Relaxed point defects in KHoO2 (R-3m)

Each is one defect in a periodic cell, named by the atoms that it adds and removes. Nearby atoms may have rearranged, and its site needn't be the most stable one. Unless it was free, the lattice is the bulk crystal's, which may come from another functional.

F in place of one O atom (FHo32K32O63, charge +1), relaxed in r2SCAN:
128
Lattice="-13.7178 0 0 -6.8589 -11.88 0 -6.8589 -3.96 12.3767" pbc="T T T"
O -6.859 -7.924 1.944
O -10.292 -1.977 1.944
O -3.426 -1.978 1.943
O -18.892 -10.907 1.991
O -15.438 -10.893 1.965
O -11.997 -10.893 1.965
O -8.543 -10.908 1.991
O -17.153 -7.923 1.965
O -13.718 -7.919 1.96
O -10.282 -7.923 1.965
O -8.578 -4.952 1.959
O -5.14 -4.952 1.959
O -15.432 -4.943 1.964
O -12.003 -4.943 1.965
O -6.859 -1.974 1.959
O -13.718 -1.944 1.991
Ho -6.859 -9.799 3.025
Ho -11.916 -1.04 3.026
Ho -1.802 -1.04 3.025
Ho -15.412 -12.867 3.105
Ho -12.024 -12.867 3.104
Ho -17.142 -9.897 3.104
Ho -13.718 -9.893 3.097
Ho -10.293 -9.897 3.103
Ho -18.85 -6.913 3.105
Ho -15.427 -6.933 3.097
Ho -12.009 -6.933 3.097
Ho -8.585 -6.913 3.104
Ho -17.156 -3.978 3.104
Ho -13.718 -3.965 3.103
Ho -10.28 -3.978 3.104
Ho -6.859 -3.959 3.096
O -17.168 -11.892 4.232
O -13.717 -11.881 4.239
O -10.268 -11.892 4.232
O -18.883 -8.921 4.232
O -15.437 -8.912 4.239
O -11.998 -8.912 4.239
O -8.552 -8.921 4.232
O -17.148 -5.938 4.239
O -13.717 -5.933 4.239
O -10.286 -5.938 4.238
O -6.859 -5.94 4.231
O -8.574 -2.969 4.231
O -5.143 -2.969 4.231
O -15.434 -2.945 4.232
O -12.002 -2.945 4.232
F -20.577 -11.88 4.34
K -18.831 -10.872 6.224
K -15.425 -10.89 6.202
K -12.009 -10.89 6.201
K -8.604 -10.871 6.223
K -17.145 -7.913 6.202
K -13.717 -7.919 6.2
K -10.289 -7.913 6.201
K -6.858 -7.91 6.198
K -15.436 -4.954 6.201
K -11.998 -4.954 6.201
K -8.568 -4.946 6.204
K -5.148 -4.946 6.204
K -13.717 -2.015 6.223
K -10.279 -1.984 6.199
K -6.858 -1.984 6.204
K -3.437 -1.984 6.198
O -22.289 -12.868 8.132
O -18.864 -12.868 8.132
O -15.432 -12.87 8.143
O -12.003 -12.87 8.144
O -20.577 -9.902 8.132
O -17.148 -9.9 8.138
O -13.718 -9.9 8.143
O -10.288 -9.9 8.138
O -18.862 -6.929 8.143
O -15.433 -6.929 8.143
O -12.002 -6.929 8.142
O -8.573 -6.929 8.143
O -17.148 -3.959 8.144
O -13.718 -3.959 8.138
O -10.287 -3.959 8.143
O -6.859 -3.959 8.145
Ho -12.004 -14.85 9.285
Ho -20.577 -11.879 9.287
Ho -17.146 -11.879 9.286
Ho -13.718 -11.878 9.285
Ho -10.29 -11.879 9.286
Ho -18.861 -8.908 9.286
Ho -15.432 -8.909 9.285
Ho -12.004 -8.909 9.284
Ho -8.575 -8.908 9.286
Ho -17.146 -5.94 9.285
Ho -13.718 -5.94 9.284
Ho -10.289 -5.94 9.285
Ho -6.859 -5.938 9.285
Ho -15.433 -2.971 9.286
Ho -12.003 -2.971 9.286
Ho -8.573 -2.97 9.285
O -24.003 -13.858 10.427
O -20.577 -13.859 10.425
O -17.15 -13.858 10.427
O -13.718 -13.858 10.432
O -22.291 -10.89 10.425
O -18.863 -10.89 10.426
O -15.434 -10.889 10.429
O -12.002 -10.89 10.429
O -20.576 -7.922 10.426
O -17.148 -7.921 10.428
O -13.717 -7.919 10.428
O -10.287 -7.921 10.428
O -8.575 -4.95 10.432
O -18.861 -4.95 10.432
O -15.432 -4.948 10.429
O -12.004 -4.948 10.428
K -23.997 -15.826 12.358
K -20.577 -15.836 12.371
K -17.157 -15.827 12.357
K -25.705 -12.868 12.358
K -22.288 -12.867 12.374
K -18.866 -12.867 12.374
K -15.449 -12.868 12.357
K -24.003 -9.901 12.371
K -20.577 -9.904 12.374
K -17.15 -9.901 12.371
K -13.718 -9.898 12.37
K -22.286 -6.945 12.357
K -18.869 -6.944 12.357
K -15.432 -6.93 12.37
K -12.005 -6.93 12.37
K -6.859 -3.96 12.369

F in place of one O atom (FHo16K16O31, charge +1), loosely relaxed in HSE06:
64
Lattice="6.8589 -3.96 -6.1884 0 7.92 -6.1884 6.8589 3.96 6.1884" pbc="T T T"
O 6.862 2.017 -10.383
O 5.18 4.93 -10.382
O 8.545 4.93 -10.382
Ho 3.429 5.939 -9.28
F 6.864 3.957 -8.059
K 6.862 1.941 -6.162
K 5.114 4.968 -6.163
K 8.61 4.968 -6.162
O 3.437 -0.006 -4.22
O 6.861 -0.004 -4.25
O 10.286 -0.005 -4.221
O 1.715 2.975 -4.219
O 5.146 2.968 -4.237
O 8.58 2.967 -4.237
O 12.007 2.974 -4.221
O 3.431 5.94 -4.249
O 6.862 5.941 -4.238
O 10.292 5.941 -4.249
O 5.142 8.908 -4.22
O 8.583 8.907 -4.222
Ho 6.862 -1.874 -3.17
Ho 1.809 6.875 -3.171
Ho 11.914 6.875 -3.171
Ho 5.133 1.005 -3.091
Ho 8.589 1.004 -3.09
Ho 3.439 3.94 -3.091
Ho 10.286 3.941 -3.091
Ho 0 3.959 -3.092
Ho 6.863 3.959 -3.094
Ho 5.168 6.934 -3.091
Ho 8.555 6.935 -3.09
O 5.169 -0.999 -1.97
O 8.554 -0.999 -1.969
O 3.437 1.982 -1.964
O 6.861 1.978 -1.975
O 10.286 1.983 -1.964
O 5.146 4.95 -1.976
O 1.721 4.971 -1.97
O 8.578 4.951 -1.975
O 12 4.973 -1.968
O 3.414 7.904 -1.97
O 6.861 7.913 -1.962
O 10.31 7.903 -1.969
K 3.44 0.019 -0.016
K 6.861 0.013 -0.002
K 10.284 0.019 -0.017
K 1.738 2.965 -0.016
K 5.156 2.975 0.004
K 8.567 2.975 0.004
K 11.984 2.965 -0.016
K 3.445 5.932 -0.003
K 6.862 5.927 0.004
K 10.279 5.932 0.001
K 5.159 8.893 -0.015
K 8.563 8.893 -0.017
O 6.861 3.958 1.966
Ho 3.434 1.982 3.096
Ho 6.863 1.984 3.09
Ho 5.152 4.945 3.09
Ho 8.571 4.946 3.089
O 5.142 2.966 4.228
O 8.582 2.967 4.228
O 6.862 5.947 4.227
K 6.862 3.96 6.18

F in place of one O atom (FHo16K16O31, atomic moments summing to 0.7 μB), loosely relaxed in HSE06:
64
Lattice="6.8589 -3.96 -6.1884 0 7.92 -6.1884 6.8589 3.96 6.1884" pbc="T T T"
O 6.871 2.014 -10.353
O 8.561 4.94 -10.414
O 5.179 4.935 -10.346
F 7.029 4.051 -8.084
K 6.871 1.936 -6.174
K 3.449 1.992 -6.208
K 5.107 4.975 -6.172
K 8.618 4.974 -6.151
K 13.706 7.911 -6.179
O 12.01 2.956 -4.252
O 8.569 8.916 -4.253
O 3.439 0 -4.227
O 6.855 -0.005 -4.246
O 10.291 -0.008 -4.232
O 1.722 2.973 -4.225
O 5.144 2.965 -4.203
O 8.568 2.963 -4.238
O 3.428 5.937 -4.248
O 6.85 5.936 -4.241
O 10.271 5.931 -4.204
O 5.141 8.91 -4.231
Ho 6.865 -1.884 -3.165
Ho 1.804 6.884 -3.165
Ho 5.13 1.004 -3.092
Ho 8.593 1.008 -3.094
Ho 3.44 3.938 -3.092
Ho 10.287 3.943 -3.096
Ho 6.86 3.961 -3.097
Ho 13.713 3.958 -3.096
Ho 5.17 6.933 -3.092
Ho 8.558 6.932 -3.094
Ho 11.933 6.882 -3.086
Ho 10.283 9.896 -3.093
O 5.169 -0.992 -1.964
O 8.564 -0.992 -1.975
O 3.43 1.98 -1.956
O 6.864 1.975 -1.969
O 10.288 1.968 -1.963
O 8.573 4.946 -1.961
O 11.993 4.867 -1.992
O 1.728 4.968 -1.967
O 5.143 4.953 -1.968
O 3.426 7.911 -1.973
O 6.846 7.925 -1.961
O 10.21 7.951 -1.991
K 3.44 0.011 -0.023
K 6.864 0.007 -0.006
K 10.301 0.004 0.006
K 1.729 2.97 -0.022
K 5.157 2.975 0.001
K 8.577 2.981 -0.003
K 11.983 2.964 -0.02
K 3.441 5.939 -0.006
K 6.872 5.934 -0.006
K 5.155 8.917 0.008
K 8.56 8.891 -0.021
O 6.859 3.958 1.955
Ho 3.436 1.982 3.094
Ho 6.861 1.984 3.085
Ho 5.149 4.945 3.085
Ho 8.572 4.945 3.081
O 5.143 2.967 4.223
O 8.573 2.97 4.225
O 6.861 5.938 4.223

Hf in place of one Ho atom (HfHo31K32O64, charge +1), relaxed in r2SCAN:
128
Lattice="-13.7178 0 0 -6.8589 -11.88 0 -6.8589 -3.96 12.3767" pbc="T T T"
K -20.577 -11.88 0.005
K -17.153 -11.879 0.009
K -13.717 -11.867 0.017
K -10.283 -11.878 0.008
K -18.863 -8.915 0.009
K -15.429 -8.908 0.016
K -12.005 -8.908 0.016
K -8.572 -8.915 0.008
K -17.135 -5.946 0.016
K -13.717 -5.943 0.016
K -10.3 -5.946 0.015
K -6.859 -5.942 0.008
K -15.428 -2.966 0.009
K -12.007 -2.966 0.008
K -8.575 -2.969 0.008
K -5.142 -2.969 0.008
O -18.862 -10.89 1.949
O -15.432 -10.89 1.949
O -12.004 -10.89 1.949
O -8.575 -10.89 1.949
O -17.147 -7.919 1.949
O -10.289 -7.919 1.949
O -6.859 -7.92 1.95
O -15.433 -4.951 1.949
O -12.003 -4.951 1.949
O -8.574 -4.951 1.947
O -5.143 -4.951 1.948
O -13.718 -1.981 1.949
O -10.288 -1.981 1.95
O -6.859 -1.979 1.948
O -3.43 -1.981 1.95
O -13.718 -7.92 1.954
Ho -17.148 -9.9 3.094
Ho -13.718 -9.9 3.099
Ho -10.289 -9.9 3.094
Ho -6.859 -9.9 3.089
Ho -15.433 -6.93 3.099
Ho -12.003 -6.93 3.099
Ho -8.574 -6.93 3.094
Ho -5.145 -6.93 3.094
Ho -13.718 -3.96 3.094
Ho -10.288 -3.96 3.094
Ho -6.859 -3.96 3.094
Ho -3.43 -3.96 3.094
Ho -12.003 -0.99 3.089
Ho -8.574 -0.991 3.094
Ho -5.145 -0.991 3.094
Ho -1.715 -0.99 3.089
O -20.577 -11.88 4.234
O -17.148 -11.881 4.239
O -13.718 -11.881 4.238
O -10.288 -11.881 4.239
O -18.863 -8.91 4.239
O -15.434 -8.911 4.239
O -12.003 -8.911 4.239
O -8.573 -8.911 4.239
O -17.148 -5.94 4.238
O -13.718 -5.939 4.239
O -10.288 -5.94 4.238
O -6.859 -5.941 4.24
O -15.433 -2.969 4.239
O -12.003 -2.969 4.239
O -8.575 -2.97 4.24
O -5.144 -2.97 4.24
K -18.866 -10.892 6.172
K -15.432 -10.885 6.179
K -12.005 -10.885 6.18
K -8.572 -10.892 6.172
K -17.142 -7.922 6.179
K -13.718 -7.92 6.183
K -10.294 -7.922 6.179
K -6.86 -7.934 6.172
K -15.429 -4.954 6.18
K -12.008 -4.954 6.179
K -8.576 -4.952 6.18
K -5.143 -4.952 6.18
K -13.719 -1.977 6.172
K -10.301 -1.974 6.171
K -6.86 -1.978 6.18
K -3.419 -1.974 6.172
O -15.458 -12.861 8.144
O -11.978 -12.862 8.144
O -18.867 -6.957 8.144
O -8.569 -6.956 8.144
O -6.859 -3.96 8.143
O -17.128 -3.942 8.144
O -10.308 -3.943 8.144
O -22.156 -12.792 8.189
O -18.998 -12.792 8.188
O -20.577 -10.057 8.188
O -17.164 -9.909 8.156
O -13.718 -9.904 8.153
O -10.272 -9.91 8.157
O -15.435 -6.928 8.153
O -12 -6.929 8.153
O -13.718 -3.941 8.157
Hf -20.577 -11.88 9.282
Ho -17.147 -11.88 9.282
Ho -13.718 -11.88 9.282
Ho -10.289 -11.88 9.283
Ho -18.862 -8.91 9.282
Ho -15.432 -8.91 9.283
Ho -12.004 -8.91 9.284
Ho -8.574 -8.91 9.283
Ho -17.147 -5.94 9.282
Ho -13.718 -5.94 9.283
Ho -10.288 -5.94 9.282
Ho -6.859 -5.94 9.281
Ho -15.433 -2.97 9.283
Ho -12.003 -2.971 9.282
Ho -8.573 -2.97 9.281
Ho -5.145 -2.971 9.282
O -23.99 -13.851 10.408
O -17.164 -13.85 10.408
O -13.718 -13.857 10.412
O -20.577 -13.703 10.376
O -22.156 -10.968 10.376
O -18.997 -10.968 10.376
O -15.458 -10.898 10.42
O -11.978 -10.899 10.421
O -20.577 -7.939 10.408
O -17.167 -7.938 10.42
O -13.718 -7.92 10.421
O -10.269 -7.938 10.42
O -18.859 -4.952 10.412
O -8.576 -4.952 10.412
O -15.427 -4.924 10.421
O -12.008 -4.924 10.42

Hf in place of one Ho atom (HfHo15K16O32, charge +1), relaxed in HSE06:
64
Lattice="6.8589 -3.96 -6.1884 0 7.92 -6.1884 6.8589 3.96 6.1884" pbc="T T T"
O 6.858 1.975 -10.409
O 5.141 4.948 -10.407
O 8.574 4.948 -10.408
O 6.858 3.958 -8.155
K 6.858 1.977 -6.2
K 5.142 4.946 -6.201
K 8.572 4.947 -6.2
K 6.857 7.916 -6.191
O 3.446 0.015 -4.229
O 6.858 0.016 -4.215
O 10.267 0.017 -4.23
O 1.738 2.975 -4.23
O 5.276 3.045 -4.187
O 8.44 3.044 -4.187
O 11.976 2.974 -4.231
O 6.857 5.783 -4.186
O 3.445 5.928 -4.216
O 10.271 5.928 -4.216
O 5.149 8.881 -4.229
O 8.566 8.881 -4.231
Ho 6.857 -1.984 -3.099
Ho 5.142 0.987 -3.098
Ho 8.573 0.985 -3.097
Ho 3.426 3.957 -3.098
Hf 6.859 3.955 -3.1
Ho 10.289 3.958 -3.097
Ho 1.713 6.926 -3.099
Ho 5.141 6.928 -3.096
Ho 8.574 6.929 -3.097
Ho 12.002 6.926 -3.099
Ho 3.427 9.897 -3.097
Ho 10.287 9.896 -3.098
O 5.148 -0.966 -1.965
O 8.565 -0.966 -1.964
O 3.444 1.987 -1.979
O 10.271 1.987 -1.98
O 6.855 2.133 -2.009
O 1.738 4.939 -1.964
O 5.278 4.869 -2.01
O 8.438 4.87 -2.01
O 11.976 4.94 -1.963
O 3.446 7.9 -1.964
O 6.857 7.898 -1.98
O 10.268 7.898 -1.964
K 3.417 -0.003 -0.002
K 10.298 -0.002 -0.004
K 1.708 2.957 -0.002
K 5.141 2.967 0.006
K 8.572 2.966 0.005
K 12.006 2.958 -0.003
K 3.43 5.937 -0.006
K 6.858 5.937 0.006
K 10.286 5.936 -0.002
K 5.149 8.917 -0.003
K 8.566 8.917 -0.004
O 6.858 3.957 1.959
Ho 6.859 1.979 3.094
Ho 5.146 4.947 3.094
Ho 8.571 4.947 3.093
Ho 6.855 7.919 3.09
O 5.14 2.965 4.212
O 8.576 2.966 4.213
O 6.858 5.942 4.213
K 6.857 3.957 6.183

Hf in place of one Ho atom (HfHo15K16O32, atomic moments summing to 0.7 μB), loosely relaxed in HSE06:
64
Lattice="6.8589 -3.96 -6.1884 0 7.92 -6.1884 6.8589 3.96 6.1884" pbc="T T T"
O 6.857 1.976 -10.406
O 5.144 4.95 -10.408
O 8.572 4.95 -10.409
O 6.857 3.958 -8.161
K 6.857 2.014 -6.166
K 5.169 4.93 -6.168
K 8.544 4.93 -6.168
K 3.421 7.916 -6.191
K 6.858 7.915 -6.19
K 10.292 7.916 -6.187
O 3.437 0.009 -4.233
O 6.858 0.003 -4.237
O 10.277 0.006 -4.234
O 1.726 2.967 -4.235
O 5.192 2.999 -4.17
O 8.521 2.999 -4.171
O 11.992 2.968 -4.235
O 3.433 5.934 -4.238
O 6.857 5.862 -4.156
O 10.281 5.932 -4.236
O 5.147 8.893 -4.237
O 8.567 8.896 -4.234
Ho 6.858 -1.978 -3.097
Ho 5.144 0.994 -3.1
Ho 8.572 0.995 -3.102
Ho 3.435 3.956 -3.098
Hf 6.855 3.955 -3.098
Ho 10.279 3.952 -3.099
Ho 1.717 6.927 -3.098
Ho 5.143 6.924 -3.098
Ho 8.57 6.924 -3.097
Ho 11.998 6.927 -3.098
Ho 6.854 9.892 -3.1
O 5.148 -0.978 -1.962
O 8.569 -0.977 -1.963
O 3.432 1.979 -1.957
O 10.282 1.977 -1.954
O 6.858 2.051 -2.037
O 1.724 4.948 -1.963
O 5.191 4.919 -2.026
O 8.521 4.916 -2.03
O 11.99 4.947 -1.966
O 3.437 7.908 -1.961
O 6.857 7.912 -1.958
O 10.277 7.909 -1.963
K 1.709 2.965 -0.006
K 5.169 2.984 -0.029
K 8.545 2.985 -0.028
K 12.005 2.966 -0.005
K 3.427 5.937 -0.002
K 6.857 5.9 -0.03
K 10.287 5.937 -0.006
K 5.146 8.91 -0.001
K 8.568 8.909 -0.001
K 6.857 11.875 0
O 6.857 3.956 1.965
Ho 3.43 1.976 3.089
Ho 10.287 1.979 3.089
Ho 5.139 4.951 3.087
Ho 8.573 4.951 3.089
Ho 6.859 7.913 3.091
O 5.142 2.968 4.214
O 8.57 2.966 4.212
O 6.856 5.934 4.215

Mo in place of one Ho atom (Ho15K16MoO32, charge +3), loosely relaxed in r2SCAN:
64
Lattice="6.8589 -3.96 -6.1884 0 7.92 -6.1884 6.8589 3.96 6.1884" pbc="T T T"
O 6.858 1.975 -10.399
O 5.14 4.95 -10.4
O 8.575 4.951 -10.398
Ho 5.151 2.973 -9.295
Ho 8.562 2.974 -9.294
Ho 6.857 5.927 -9.293
O 6.856 3.957 -8.141
K 6.856 1.964 -6.22
K 5.13 4.95 -6.219
K 8.583 4.951 -6.222
K 6.856 7.91 -6.185
O 3.473 0.031 -4.238
O 6.857 0.047 -4.206
O 10.244 0.032 -4.238
O 1.763 2.989 -4.237
O 11.952 2.988 -4.239
O 5.432 3.133 -4.159
O 8.281 3.135 -4.158
O 6.858 5.596 -4.156
O 3.472 5.913 -4.205
O 10.242 5.913 -4.209
O 5.15 8.854 -4.236
O 8.567 8.852 -4.239
Ho 10.286 -1.98 -3.095
Ho 5.122 0.947 -3.096
Ho 8.593 0.946 -3.098
Ho 3.382 3.958 -3.099
Mo 6.855 3.951 -3.096
Ho 10.334 3.962 -3.1
Ho 13.715 3.961 -3.096
Ho 5.121 6.966 -3.099
Ho 8.597 6.966 -3.098
O 5.15 -0.938 -1.954
O 8.563 -0.938 -1.955
O 3.474 2.005 -1.99
O 10.24 2.007 -1.992
O 6.858 2.307 -2.034
O 5.433 4.78 -2.037
O 8.281 4.778 -2.041
O 1.765 4.929 -1.956
O 11.949 4.93 -1.955
O 3.472 7.883 -1.958
O 6.858 7.863 -1.991
O 10.243 7.883 -1.957
K 3.391 -0.003 -0.003
K 10.325 -0.002 -0.007
K 1.695 2.935 -0.004
K 12.019 2.934 -0.005
K 5.135 2.96 0.023
K 8.579 2.961 0.025
K 3.427 5.937 -0.001
K 6.859 5.946 0.025
K 10.286 5.937 -0.001
K 5.163 8.939 -0.004
K 8.552 8.939 -0.004
K 6.857 11.876 -0.004
O 6.858 3.958 1.95
Ho 6.86 1.986 3.1
Ho 10.288 1.978 3.091
Ho 5.15 4.944 3.1
Ho 8.566 4.943 3.098
O 5.141 2.966 4.202
O 8.576 2.967 4.204
O 6.859 5.943 4.202

Mo in place of one Ho atom (Ho15K16MoO32, charge +1, atomic moments summing to 1.9 μB), loosely relaxed in r2SCAN:
64
Lattice="6.8589 -3.96 -6.1884 0 7.92 -6.1884 6.8589 3.96 6.1884" pbc="T T T"
O 6.859 1.976 -10.416
O 8.575 4.95 -10.414
O 5.142 4.95 -10.414
Ho 5.147 2.969 -9.285
O 6.859 3.961 -8.142
K 6.856 2.012 -6.161
K 5.159 4.93 -6.179
K 8.557 4.934 -6.181
K 3.413 7.914 -6.193
K 6.857 7.914 -6.191
O 3.447 0.017 -4.24
O 6.858 0.02 -4.226
O 10.265 0.021 -4.241
O 1.734 2.97 -4.244
O 11.98 2.969 -4.245
O 5.256 3.051 -4.182
O 8.443 3.061 -4.172
O 6.857 5.747 -4.173
O 3.447 5.929 -4.226
O 10.271 5.931 -4.229
O 5.151 8.871 -4.238
O 8.563 8.872 -4.241
Ho 6.858 -1.982 -3.099
Ho 5.141 0.999 -3.109
Ho 8.571 0.995 -3.105
Ho 3.419 3.953 -3.1
Mo 6.858 3.956 -3.098
Ho 10.296 3.962 -3.094
Ho 1.71 6.928 -3.098
Ho 5.144 6.918 -3.086
Ho 8.573 6.918 -3.085
Ho 3.426 9.897 -3.096
Ho 6.86 9.896 -3.095
Ho 10.287 9.896 -3.097
O 5.152 -0.958 -1.956
O 8.563 -0.956 -1.954
O 3.444 1.985 -1.964
O 10.269 1.987 -1.969
O 6.856 2.17 -2.023
O 1.735 4.945 -1.95
O 5.273 4.852 -2.023
O 8.459 4.864 -2.015
O 3.449 7.895 -1.953
O 6.857 7.895 -1.968
O 10.268 7.895 -1.953
O 11.981 4.946 -1.949
K 10.302 -0.001 -0.004
K 1.704 2.958 -0.005
K 5.157 2.979 -0.014
K 8.554 2.982 -0.018
K 12.007 2.959 -0.005
K 3.429 5.936 -0.005
K 6.858 5.902 -0.034
K 10.285 5.935 -0.003
K 5.152 8.915 -0.002
K 8.565 8.914 -0.004
O 6.857 3.954 1.948
Ho 5.147 4.948 3.093
Ho 8.57 4.947 3.092
Ho 6.856 7.919 3.09
O 5.14 2.964 4.217
O 8.575 2.965 4.219
O 6.857 5.941 4.22
K 6.856 3.956 6.183

Mo in place of one Ho atom (Ho15K16MoO32, charge -1, atomic moments summing to 1.8 μB), loosely relaxed in r2SCAN:
64
Lattice="6.8589 -3.96 -6.1884 0 7.92 -6.1884 6.8589 3.96 6.1884" pbc="T T T"
O 6.859 1.977 -10.437
O 5.141 4.95 -10.435
O 8.574 4.948 -10.436
Ho 6.858 5.938 -9.282
Ho 10.284 5.937 -9.284
O 6.857 3.959 -8.148
K 6.856 7.917 -6.191
K 6.86 2.056 -6.111
K 5.205 4.908 -6.118
K 8.512 4.907 -6.12
O 6.857 -0.009 -4.253
O 3.429 5.939 -4.254
O 10.285 5.939 -4.254
O 3.418 -0.005 -4.24
O 10.298 -0.004 -4.241
O 5.113 2.944 -4.244
O 8.6 2.945 -4.241
O 1.709 2.958 -4.239
O 12.005 2.958 -4.24
O 6.858 5.925 -4.2
O 5.15 8.912 -4.241
O 8.566 8.911 -4.244
Ho 5.155 1.014 -3.107
Ho 8.56 1.013 -3.107
Ho 3.471 3.957 -3.097
Mo 6.858 3.957 -3.098
Ho 10.244 3.958 -3.098
Ho 1.714 6.924 -3.09
Ho 5.154 6.9 -3.087
Ho 8.56 6.901 -3.088
Ho 12.002 6.924 -3.091
Ho 6.86 9.893 -3.101
Ho 10.287 9.895 -3.096
O 5.151 -0.997 -1.952
O 8.562 -0.996 -1.951
O 6.857 1.99 -1.995
O 1.71 4.958 -1.955
O 5.115 4.968 -1.954
O 8.602 4.971 -1.951
O 12.004 4.959 -1.955
O 3.417 7.917 -1.953
O 10.298 7.916 -1.953
O 3.431 1.976 -1.941
O 10.284 1.976 -1.941
O 6.857 7.921 -1.941
K 5.203 3.008 -0.075
K 8.509 3.007 -0.077
K 6.856 5.858 -0.082
K 3.449 -0.004 -0.004
K 10.266 -0.004 -0.005
K 1.724 2.993 -0.008
K 11.99 2.993 -0.009
K 3.428 5.936 -0.004
K 10.286 5.936 -0.002
K 5.131 8.88 0
K 8.583 8.88 -0.001
O 6.858 3.955 1.956
Ho 5.141 4.954 3.085
Ho 8.575 4.952 3.084
Ho 6.856 7.919 3.092
O 5.141 2.965 4.237
O 8.575 2.966 4.239
O 6.857 5.939 4.24
K 6.856 3.956 6.183

Mo in place of one Ho atom (Ho15K16MoO32, charge -3), relaxed in r2SCAN:
64
Lattice="6.8589 -3.96 -6.1884 0 7.92 -6.1884 6.8589 3.96 6.1884" pbc="T T T"
O 6.86 1.973 -10.465
O 5.139 4.952 -10.462
O 8.579 4.952 -10.462
O 6.859 3.96 -8.19
K 6.862 2.067 -6.127
K 5.221 4.908 -6.125
K 8.502 4.908 -6.127
O 5.051 2.918 -4.374
O 8.668 2.918 -4.375
O 6.86 6.049 -4.375
O 6.858 0.01 -4.276
O 3.438 5.934 -4.278
O 10.282 5.936 -4.279
O 3.41 -0.002 -4.237
O 10.31 -0.001 -4.237
O 1.703 2.953 -4.24
O 12.015 2.952 -4.241
O 5.154 8.927 -4.236
O 8.566 8.926 -4.239
Ho 6.859 -1.951 -3.097
Ho 1.735 1.001 -3.114
Ho 11.984 1.001 -3.113
Ho 5.212 1.11 -3.106
Ho 8.505 1.11 -3.106
Ho 3.559 3.959 -3.106
Mo 6.863 3.958 -3.11
Ho 10.159 3.961 -3.107
Ho 5.212 6.811 -3.105
Ho 8.507 6.81 -3.106
Ho 1.738 6.916 -3.098
Ho 11.981 6.916 -3.098
Ho 6.861 9.874 -3.113
O 5.151 -1.006 -1.974
O 8.566 -1.006 -1.974
O 1.704 4.964 -1.972
O 12.015 4.966 -1.971
O 3.411 7.921 -1.975
O 10.308 7.92 -1.974
O 3.434 1.983 -1.936
O 10.283 1.985 -1.937
O 6.859 7.911 -1.937
O 6.858 1.872 -1.837
O 5.052 5.001 -1.842
O 8.669 5.003 -1.839
K 5.217 3.013 -0.088
K 8.499 3.012 -0.089
K 6.858 5.852 -0.087
K 3.493 0.002 -0.01
K 6.859 -0.001 -0.016
K 10.227 0.001 -0.015
K 1.748 3.024 -0.01
K 11.972 3.022 -0.012
K 3.429 5.94 -0.016
K 10.29 5.94 -0.014
K 5.115 8.854 -0.014
K 8.603 8.855 -0.013
O 6.86 3.958 1.976
Ho 3.43 1.981 3.085
Ho 10.288 1.979 3.084
Ho 6.858 7.92 3.083
O 5.14 2.966 4.251
O 8.58 2.967 4.252
O 6.86 5.948 4.253
K 6.859 3.96 6.173

Mo in place of one Ho atom (Ho15K16MoO32, charge -2, atomic moments summing to 0.9 μB), loosely relaxed in r2SCAN:
64
Lattice="6.8589 -3.96 -6.1884 0 7.92 -6.1884 6.8589 3.96 6.1884" pbc="T T T"
O 6.86 1.975 -10.457
O 5.14 4.952 -10.455
O 8.579 4.952 -10.455
O 6.859 3.96 -8.174
K 6.862 2.038 -6.145
K 5.198 4.92 -6.143
K 8.525 4.919 -6.145
O 6.858 0.008 -4.262
O 5.093 2.933 -4.341
O 8.633 2.934 -4.347
O 3.44 5.934 -4.262
O 10.281 5.937 -4.263
O 6.863 6.001 -4.337
O 3.414 -0.001 -4.239
O 10.305 0.001 -4.238
O 1.709 2.956 -4.24
O 12.01 2.956 -4.24
O 5.154 8.922 -4.238
O 8.566 8.923 -4.241
Ho 6.859 -1.964 -3.1
Ho 1.726 0.997 -3.11
Ho 11.993 0.997 -3.109
Ho 5.193 1.076 -3.109
Ho 8.521 1.081 -3.11
Ho 3.536 3.959 -3.107
Mo 6.86 3.96 -3.109
Ho 10.184 3.961 -3.11
Ho 5.198 6.838 -3.106
Ho 8.525 6.845 -3.108
Ho 1.73 6.92 -3.099
Ho 11.99 6.92 -3.099
Ho 6.861 9.886 -3.109
O 5.15 -1.001 -1.972
O 8.566 -0.999 -1.973
O 3.437 1.983 -1.952
O 10.28 1.986 -1.953
O 1.71 4.959 -1.972
O 12.007 4.961 -1.971
O 3.418 7.919 -1.974
O 6.86 7.912 -1.952
O 10.302 7.919 -1.972
O 6.855 1.919 -1.881
O 5.087 4.986 -1.87
O 8.627 4.988 -1.877
K 5.194 3.001 -0.07
K 8.52 3 -0.073
K 6.856 5.881 -0.07
K 3.478 0.003 -0.009
K 6.859 0 -0.015
K 10.241 0.001 -0.014
K 1.742 3.012 -0.01
K 11.978 3.01 -0.013
K 3.43 5.939 -0.016
K 10.289 5.939 -0.014
K 5.122 8.865 -0.011
K 8.596 8.867 -0.01
O 6.86 3.959 1.961
Ho 3.43 1.98 3.084
Ho 10.287 1.979 3.084
Ho 6.858 7.92 3.083
O 5.14 2.967 4.246
O 8.58 2.967 4.248
O 6.86 5.947 4.247
K 6.859 3.96 6.175
